Relaxed structures: AgZnGaS3

In AgZnGaS3, one S atom in 18 (next to 1 Ag, 1 Ga and 2 Zn) was replaced by P or Se. All runs used one cell of 36 atoms, in which the atoms and the lattice relaxed.

P substituting for S (next to 1 Ag, 1 Ga and 2 Zn) in AgZnGaS3 (Cm), 1 in 18, relaxed in r2SCAN:
36
Lattice="4.0051 -5.6866 5.0992 -4.0051 -5.6866 -5.0992 4.9262 0 -10.2343" pbc="T T T"
Ag 0.912 -5.687 -15.274
Zn 1.37 -7.548 -11.85
Zn 1.37 -3.825 -11.85
P 0.898 -5.687 -10.622
Ag -1.471 -5.687 -10.168
S 4.209 -9.42 -8.751
S 4.209 -1.953 -8.751
S 4.205 -5.687 -8.662
Ga 1.934 -5.687 -8.607
Ga 1.975 -9.463 -8.532
Ga 1.975 -1.911 -8.532
S 1.273 -7.592 -7.334
S 1.273 -3.781 -7.334
Zn -1.023 -7.587 -6.741
Zn 5.44 -5.687 -6.734
Zn -1.023 -3.786 -6.741
S 4.983 -7.575 -5.485
S -1.493 -5.687 -5.474
S 4.983 -3.798 -5.485
Ag 2.485 -7.581 -5.093
Ag 2.485 -3.793 -5.093
S 1.743 -9.48 -3.589
S 1.741 -5.687 -3.589
S 1.743 -1.893 -3.589
Ga -0.487 -9.474 -3.415
Ga -0.495 -5.687 -3.42
Ga -0.487 -1.899 -3.415
S -1.223 -7.587 -2.268
S 5.278 -5.687 -2.268
S -1.223 -3.787 -2.268
Zn 2.981 -5.687 -1.646
S 2.515 -7.576 -0.37
S 2.515 -3.798 -0.37
Ag -0.015 -7.497 -0.02
Ag -0.015 -3.876 -0.02
S 2.814 -5.687 2.859

P substituting for S (next to 1 Ag, 1 Ga and 2 Zn) in AgZnGaS3 (Cm), 1 in 18, relaxed in PBEsol:
36
Lattice="3.9802 -5.6645 5.0473 -3.9802 -5.6645 -5.0473 4.8698 0 -10.11" pbc="T T T"
Ag 0.871 -5.665 -15.093
Zn 1.345 -7.52 -11.717
Zn 1.345 -3.809 -11.717
P 0.843 -5.665 -10.509
Ag -1.505 -5.665 -10.062
S 4.184 -9.382 -8.674
S 4.184 -1.947 -8.674
S 4.18 -5.665 -8.584
Ga 1.905 -5.665 -8.511
Ga 1.948 -9.424 -8.431
Ga 1.948 -1.905 -8.431
S 1.263 -7.559 -7.218
S 1.263 -3.77 -7.218
Zn -1.022 -7.556 -6.668
Zn -1.022 -3.773 -6.668
Zn 5.386 -5.665 -6.65
S 4.903 -7.547 -5.422
S -1.524 -5.665 -5.42
S 4.903 -3.782 -5.422
Ag 2.451 -7.552 -5.022
Ag 2.451 -3.777 -5.022
S 1.747 -9.444 -3.574
S 1.741 -5.665 -3.575
S 1.747 -1.885 -3.574
Ga -0.485 -9.436 -3.373
Ga -0.498 -5.665 -3.379
Ga -0.485 -1.893 -3.373
S -1.208 -7.557 -2.21
S 5.238 -5.665 -2.206
S -1.208 -3.772 -2.21
Zn 2.953 -5.665 -1.626
S 2.466 -7.547 -0.369
S 2.466 -3.782 -0.369
Ag -0.012 -7.471 -0.015
Ag -0.012 -3.858 -0.015
S 2.808 -5.665 2.865

P substituting for S (next to 1 Ag, 1 Ga and 2 Zn) in AgZnGaS3 (Cm), 1 in 18, relaxed in HSE06:
36
Lattice="4.0226 -5.7117 5.1187 -4.0226 -5.7117 -5.1187 4.9579 0 -10.2816" pbc="T T T"
Ag 0.923 -5.712 -15.338
Zn 1.395 -7.581 -11.909
Zn 1.395 -3.843 -11.909
P 0.901 -5.712 -10.659
Ag 4.938 -7.543 -10.291
Ag 4.938 -3.88 -10.291
Ag -1.47 -5.712 -10.184
S 4.225 -9.467 -8.79
S 4.225 -1.957 -8.79
S 4.227 -5.712 -8.71
Ga 1.988 -9.507 -8.568
Ga 1.953 -5.712 -8.646
Ga 1.988 -1.916 -8.568
S 1.291 -7.626 -7.375
S 1.291 -3.798 -7.375
Zn -1.022 -7.62 -6.771
Zn 5.47 -5.712 -6.77
Zn -1.022 -3.803 -6.771
S 5.011 -7.612 -5.505
S -1.498 -5.712 -5.491
S 5.011 -3.812 -5.505
Ag 2.5 -7.618 -5.113
Ag 2.5 -3.806 -5.113
S 1.743 -9.521 -3.607
S 1.748 -5.712 -3.612
S 1.743 -1.902 -3.607
Ga -0.488 -9.518 -3.433
Ga -0.489 -5.712 -3.44
Ga -0.488 -1.906 -3.433
S -1.213 -7.619 -2.287
S 5.313 -5.712 -2.286
S -1.213 -3.804 -2.287
Zn 2.998 -5.712 -1.657
S 2.525 -7.609 -0.368
S 2.525 -3.815 -0.368
S 2.832 -5.712 2.859

Se substituting for S (next to 1 Ag, 1 Ga and 2 Zn) in AgZnGaS3 (Cm), 1 in 18, relaxed in r2SCAN:
36
Lattice="4.0156 -5.7164 5.1074 -4.0156 -5.7164 -5.1074 4.923 0 -10.2382" pbc="T T T"
Se 0.909 -5.716 -10.598
S 4.202 -9.506 -8.748
S 4.219 -5.716 -8.677
S 4.202 -1.927 -8.748
Ga 1.984 -9.518 -8.538
Ga 2 -5.716 -8.475
Ga 1.984 -1.915 -8.538
S 1.253 -7.635 -7.343
S 1.253 -3.798 -7.343
Zn 5.423 -9.462 -6.81
Zn 5.423 -1.971 -6.81
Zn -1.057 -7.625 -6.731
Zn 5.438 -5.716 -6.737
Zn -1.057 -3.808 -6.731
S 4.985 -7.611 -5.477
S -1.489 -5.716 -5.468
S 4.985 -3.822 -5.477
Ag 2.477 -7.62 -5.113
Ag -4.006 -5.716 -5.115
Ag 2.477 -3.813 -5.113
S 1.744 -9.515 -3.57
S 1.736 -5.716 -3.582
S 1.744 -1.917 -3.57
Ga -0.475 -9.528 -3.411
Ga -0.486 -5.716 -3.42
Ga -0.475 -1.905 -3.411
S -1.213 -7.626 -2.263
S 5.247 -5.716 -2.297
S -1.213 -3.807 -2.263
Zn 2.948 -5.716 -1.635
S 2.53 -7.618 -0.354
S 2.53 -3.815 -0.354
Ag 0.007 -7.579 -0.03
Ag 6.329 -5.716 -0.022
Ag 0.007 -3.854 -0.03
S 2.812 -5.716 2.856

Se substituting for S (next to 1 Ag, 1 Ga and 2 Zn) in AgZnGaS3 (Cm), 1 in 18, relaxed in PBEsol:
36
Lattice="3.9909 -5.7015 5.0528 -3.9909 -5.7015 -5.0528 4.8604 0 -10.1032" pbc="T T T"
Se 0.851 -5.702 -10.476
S 4.172 -9.481 -8.662
S 4.172 -1.922 -8.662
S 4.191 -5.702 -8.595
Ga 1.952 -9.493 -8.428
Ga 1.971 -5.702 -8.368
Ga 1.952 -1.91 -8.428
S 1.238 -7.614 -7.22
S 1.238 -3.789 -7.22
Zn 5.366 -9.435 -6.719
Zn -1.061 -7.604 -6.654
Zn -1.061 -3.799 -6.654
Zn 5.366 -1.968 -6.719
Zn 5.381 -5.702 -6.647
S 4.899 -7.59 -5.407
S -1.521 -5.702 -5.413
S 4.899 -3.813 -5.407
Ag 2.44 -7.597 -5.039
Ag -3.988 -5.702 -5.05
Ag 2.44 -3.806 -5.039
S 1.745 -9.487 -3.556
S 1.737 -5.702 -3.566
S 1.745 -1.916 -3.556
Ga -0.476 -9.503 -3.371
Ga -0.487 -5.702 -3.379
Ga -0.476 -1.9 -3.371
S -1.195 -7.606 -2.205
S 5.205 -5.702 -2.226
S -1.195 -3.797 -2.205
Zn 2.918 -5.702 -1.61
S 2.474 -7.599 -0.353
S 2.474 -3.804 -0.353
Ag 0.002 -7.564 -0.02
Ag 6.265 -5.702 0.005
Ag 0.002 -3.839 -0.02
S 2.806 -5.702 2.858

Se substituting for S (next to 1 Ag, 1 Ga and 2 Zn) in AgZnGaS3 (Cm), 1 in 18, relaxed in HSE06:
36
Lattice="4.0339 -5.7489 5.1263 -4.0339 -5.7489 -5.1263 4.9498 0 -10.2795" pbc="T T T"
Se 0.923 -5.749 -10.635
S 4.216 -9.563 -8.781
S 4.216 -1.935 -8.781
S 4.236 -5.749 -8.717
Ga 1.995 -9.574 -8.573
Ga 1.995 -1.924 -8.573
Ga 2.015 -5.749 -8.51
S 1.269 -7.678 -7.383
S 1.269 -3.82 -7.383
Zn 5.454 -9.516 -6.837
Zn -1.06 -7.668 -6.76
Zn 5.467 -5.749 -6.766
Zn -1.06 -3.83 -6.76
Zn 5.454 -1.982 -6.837
S 5.01 -7.654 -5.494
S -1.496 -5.749 -5.484
S 5.01 -3.844 -5.494
Ag 2.485 -7.666 -5.125
Ag -4.029 -5.749 -5.124
Ag 2.485 -3.832 -5.125
S 1.745 -9.571 -3.59
S 1.738 -5.749 -3.601
S 1.745 -1.926 -3.59
Ga -0.478 -9.583 -3.429
Ga -0.487 -5.749 -3.437
Ga -0.478 -1.915 -3.429
S -1.21 -7.67 -2.282
S 5.283 -5.749 -2.311
S -1.21 -3.828 -2.282
Zn 2.964 -5.749 -1.644
S 2.541 -7.661 -0.353
S 2.541 -3.837 -0.353
Ag 0.001 -7.632 -0.018
Ag 6.377 -5.749 -0.012
Ag 0.001 -3.866 -0.018
S 2.832 -5.749 2.855
